Relaxed structures: C2/c SnNb2O6(100) on Cmc21 Ca3Ti2O7(110)

2 cells of SnNb2O6(100) on 1 of Ca3Ti2O7(110), with [001] along [001]; the film is strained by +3.3% and −2.1% in the plane and −0.6% along its normal. The learned potential PET-MAD placed the film on the substrate, for up to three pairs of terminations. DFT then relaxed up to 6 Å on each side of the interface, with the rest of the substrate held and the rest of the film rigid, and the same atoms of each slab alone.

The interface (24 Ca, 24 Nb, 128 O, 12 Sn and 16 Ti atoms), relaxed in r2SCAN+rVV10:
204
Lattice="5.4357 0 0 0 10.0736 0 0 0 60.48" pbc="T T F"
O 0.667 6.785 6.972
O 2.7 8.671 7.439
Ca 4.968 8.643 7.478
O 2.763 5.071 7.882
Ti 2.197 6.961 7.883
O 0.708 3.107 8.021
Ca 5.047 5.185 8.246
Ti 2.204 3.514 8.89
O 4.127 7.168 9.087
O 2.663 1.769 9.55
Ca 5.004 1.819 9.503
O 1.423 7.282 9.523
O 5.378 9.631 9.465
Ca 2.334 9.5 9.733
O 4.097 4.009 9.985
O 1.399 4.239 10.364
Ti 5.169 7.887 10.467
Ca 2.708 6.074 11.022
O 5.124 6.192 11.403
Ti 5.159 4.228 11.496
O 3.681 8.54 11.462
O 5.384 2.287 11.701
Ca 2.317 2.562 11.889
O 0.963 8.607 11.898
Ca 5.029 0.264 12.653
O 3.668 4.311 12.665
O 2.615 0.53 12.884
O 0.95 4.424 13.071
Ti 2.49 8.676 13.068
O 2.432 6.715 13.219
Ca 5.433 6.824 13.61
Ti 2.49 4.958 14.103
O 4.092 8.699 14.248
Ca 5.029 3.321 14.605
O 1.375 8.811 14.651
O 5.333 1.073 14.836
O 2.615 3.212 14.94
O 4.092 5.548 15.125
Ca 2.311 0.964 15.17
O 1.375 5.66 15.527
Ti 5.208 9.401 15.673
Ca 2.715 7.535 16.165
O 5.15 7.644 16.556
Ti 5.208 5.682 16.707
O 3.668 9.935 16.705
O 5.333 3.755 16.892
Ca 2.311 4.021 17.122
O 0.95 10.048 17.111
Ca 5.029 1.711 17.855
O 3.668 5.758 17.867
O 2.615 1.977 18.086
Ti 2.49 0.05 18.27
O 0.95 5.871 18.273
O 2.432 8.162 18.421
Ca 5.433 8.271 18.812
Ti 2.49 6.405 19.305
O 4.092 0.072 19.45
Ca 5.029 4.768 19.807
O 1.375 0.184 19.853
O 5.333 2.52 20.038
O 2.615 4.659 20.142
O 4.092 6.995 20.327
Ca 2.311 2.412 20.373
O 1.375 7.107 20.729
Ti 5.208 0.774 20.875
Ca 2.715 8.982 21.368
O 5.15 9.091 21.758
O 3.668 1.308 21.907
Ti 5.208 7.13 21.909
O 5.333 5.202 22.094
O 0.952 1.438 22.307
Ca 2.326 5.479 22.283
Ca 5.024 3.162 23.019
O 3.672 7.164 23.077
O 2.661 3.464 23.272
Ti 2.46 1.502 23.506
O 0.973 7.296 23.52
O 2.403 9.614 23.596
Ca 0.051 9.78 23.902
O 4.16 1.506 24.559
Ti 2.456 7.879 24.568
O 1.443 1.724 25.044
Ca 4.991 6.192 25.012
O 5.38 3.965 25.287
O 4.234 8.484 25.307
Ca 2.271 3.941 25.487
O 2.661 6.216 25.543
Ti 4.944 2.25 26.022
O 1.483 8.662 26.015
Ca 2.402 0.606 26.922
O 3.472 2.675 26.916
Ti 5.08 8.678 26.883
O 5.428 0.673 26.993
O 5.314 6.828 27.279
Ca 2.41 7.135 27.851
O 3.629 8.961 27.918
Sn 5.399 5.217 28.728
Sn 0.12 10.003 29.279
O 3.638 5.854 29.624
O 0.975 6.755 29.823
O 3.804 0.848 29.883
O 0.969 1.757 29.86
O 4.592 3.723 30.968
O 1.823 4.138 31.025
O 4.655 8.713 31.015
O 1.845 9.159 31.01
Nb 0.554 2.583 31.441
Nb 3.26 5.182 31.379
Nb 3.239 0.193 31.505
Nb 0.605 7.545 31.483
O 5.083 1.054 32.312
O 2.344 1.739 32.294
O 5.065 6.073 32.265
O 2.389 6.741 32.261
O 3.451 4.225 33.328
O 3.467 9.246 33.346
O 0.731 3.572 33.383
O 0.749 8.585 33.375
Nb 5.273 0.067 34.179
Nb 2.551 2.701 34.189
Nb 5.255 5.097 34.18
Nb 2.539 7.719 34.199
O 1.232 1.158 34.64
O 3.946 1.588 34.644
O 1.232 6.194 34.64
O 3.946 6.625 34.644
O 2.121 3.467 35.845
O 4.824 4.315 35.838
O 2.121 8.504 35.845
O 4.824 9.352 35.838
Sn 0.221 2.751 37.077
Sn 2.998 5.034 37.066
Sn 0.221 7.788 37.077
Sn 2.998 10.071 37.066
O 3.836 3.468 38.301
O 1.105 4.314 38.297
O 3.836 8.505 38.301
O 1.105 9.351 38.297
O 4.705 1.155 39.489
O 1.986 1.593 39.499
O 4.705 6.192 39.489
O 1.986 6.63 39.499
Nb 0.676 0.071 39.944
Nb 0.676 5.108 39.944
Nb 3.388 2.689 39.964
Nb 3.388 7.726 39.964
O 5.211 3.561 40.781
O 2.492 4.222 40.776
O 5.211 8.598 40.781
O 2.492 9.258 40.776
O 0.87 1.045 41.849
O 3.593 1.702 41.844
O 0.87 6.082 41.849
O 3.593 6.739 41.844
Nb 2.689 0.16 42.684
Nb 5.414 2.579 42.666
Nb 2.689 5.197 42.684
Nb 5.414 7.616 42.666
O 1.379 3.676 43.129
O 4.093 4.106 43.133
O 1.379 8.713 43.129
O 4.093 9.143 43.133
O 2.268 0.949 44.334
O 4.971 1.797 44.327
O 2.268 5.986 44.334
O 4.971 6.834 44.327
Sn 0.368 0.232 45.566
Sn 3.145 2.515 45.555
Sn 0.368 5.269 45.566
Sn 3.145 7.552 45.555
O 3.983 0.949 46.791
O 1.252 1.796 46.786
O 3.983 5.986 46.791
O 1.252 6.832 46.786
O 4.852 3.673 47.978
O 2.133 4.111 47.988
O 4.852 8.71 47.978
O 2.133 9.148 47.988
Nb 0.823 2.59 48.433
Nb 0.823 7.627 48.433
Nb 3.535 0.171 48.453
Nb 3.535 5.208 48.453
O 5.329 1.085 49.316
O 2.616 1.688 49.256
O 5.329 6.122 49.316
O 2.616 6.725 49.256
O 3.767 4.2 50.315
O 3.767 9.237 50.315
O 1.021 3.553 50.357
O 1.021 8.59 50.357
Nb 0.131 0.071 51.216
Nb 2.775 2.76 51.17
Nb 0.131 5.108 51.216
Nb 2.775 7.797 51.17
O 1.544 1.163 51.709
O 4.12 1.529 51.724
O 1.544 6.2 51.709
O 4.12 6.566 51.724
O 2.467 3.628 52.737
O 2.467 8.665 52.737
O 5.073 4.46 52.843
O 5.073 9.497 52.843
Sn 3.282 0.373 53.505
Sn 3.282 5.41 53.505

The strained slab of C2/c SnNb2O6(100) alone (24 Nb, 72 O and 12 Sn atoms), relaxed in r2SCAN+rVV10:
108
Lattice="5.4357 0 0 0 10.0736 0 0 0 38.4" pbc="T T F"
Sn 0.175 4.891 7.046
Sn 0.175 9.929 7.046
O 3.789 0.818 7.696
O 3.789 5.854 7.696
O 0.945 1.666 7.787
O 0.945 6.702 7.787
O 4.684 3.729 8.805
O 1.808 4.14 8.778
O 4.684 8.766 8.806
O 1.808 9.177 8.778
Nb 3.254 0.161 9.294
Nb 3.254 5.197 9.294
Nb 0.603 2.507 9.364
Nb 0.603 7.543 9.364
O 5.062 1.055 10.196
O 2.369 1.726 10.158
O 5.061 6.092 10.196
O 2.369 6.762 10.158
O 3.486 4.188 11.198
O 3.486 9.224 11.197
O 0.769 3.577 11.256
O 0.769 8.614 11.256
Nb 5.273 0.061 12.067
Nb 2.558 2.69 12.081
Nb 5.272 5.097 12.067
Nb 2.558 7.727 12.081
O 1.241 1.154 12.527
O 3.955 1.584 12.53
O 1.241 6.191 12.527
O 3.955 6.621 12.53
O 2.13 3.464 13.732
O 4.833 4.312 13.725
O 2.13 8.501 13.732
O 4.833 9.349 13.725
Sn 0.23 2.747 14.963
Sn 3.007 5.03 14.953
Sn 0.23 7.784 14.963
Sn 3.007 10.067 14.953
O 3.845 3.464 16.188
O 1.114 4.311 16.184
O 3.845 8.501 16.188
O 1.114 9.347 16.184
O 4.714 1.151 17.376
O 1.995 1.589 17.385
O 4.714 6.188 17.376
O 1.995 6.626 17.385
Nb 0.685 0.068 17.831
Nb 0.685 5.104 17.831
Nb 3.397 2.686 17.85
Nb 3.397 7.722 17.85
O 5.22 3.557 18.667
O 2.501 4.218 18.663
O 5.22 8.594 18.667
O 2.501 9.255 18.663
O 0.879 1.042 19.735
O 3.602 1.699 19.731
O 0.879 6.078 19.735
O 3.602 6.736 19.731
Nb 2.698 0.157 20.571
Nb 5.423 2.575 20.552
Nb 2.698 5.194 20.571
Nb 5.423 7.612 20.552
O 1.388 3.672 21.016
O 4.102 4.103 21.019
O 1.388 8.709 21.016
O 4.102 9.14 21.019
O 2.277 0.945 22.221
O 4.98 1.793 22.214
O 2.277 5.982 22.221
O 4.98 6.83 22.214
Sn 3.154 2.512 23.442
Sn 3.154 7.549 23.442
Sn 0.377 0.229 23.453
Sn 0.377 5.266 23.453
O 3.992 0.946 24.677
O 1.261 1.792 24.673
O 3.992 5.982 24.677
O 1.261 6.829 24.673
O 4.861 3.67 25.865
O 2.142 4.107 25.874
O 4.861 8.707 25.865
O 2.142 9.144 25.874
Nb 3.544 0.167 26.34
Nb 0.832 2.586 26.32
Nb 3.544 5.204 26.34
Nb 0.832 7.623 26.32
O 2.625 1.684 27.143
O 2.625 6.721 27.143
O 5.338 1.082 27.202
O 5.338 6.119 27.202
O 1.03 3.55 28.244
O 3.776 4.196 28.202
O 1.03 8.586 28.244
O 3.776 9.233 28.202
Nb 0.14 0.068 29.103
Nb 2.784 2.757 29.057
Nb 0.14 5.104 29.103
Nb 2.784 7.794 29.057
O 1.553 1.16 29.596
O 4.129 1.526 29.611
O 1.553 6.197 29.596
O 4.129 6.562 29.611
O 2.476 3.625 30.624
O 2.476 8.661 30.624
O 5.082 4.456 30.73
O 5.082 9.493 30.73
Sn 3.291 0.369 31.392
Sn 3.291 5.406 31.392
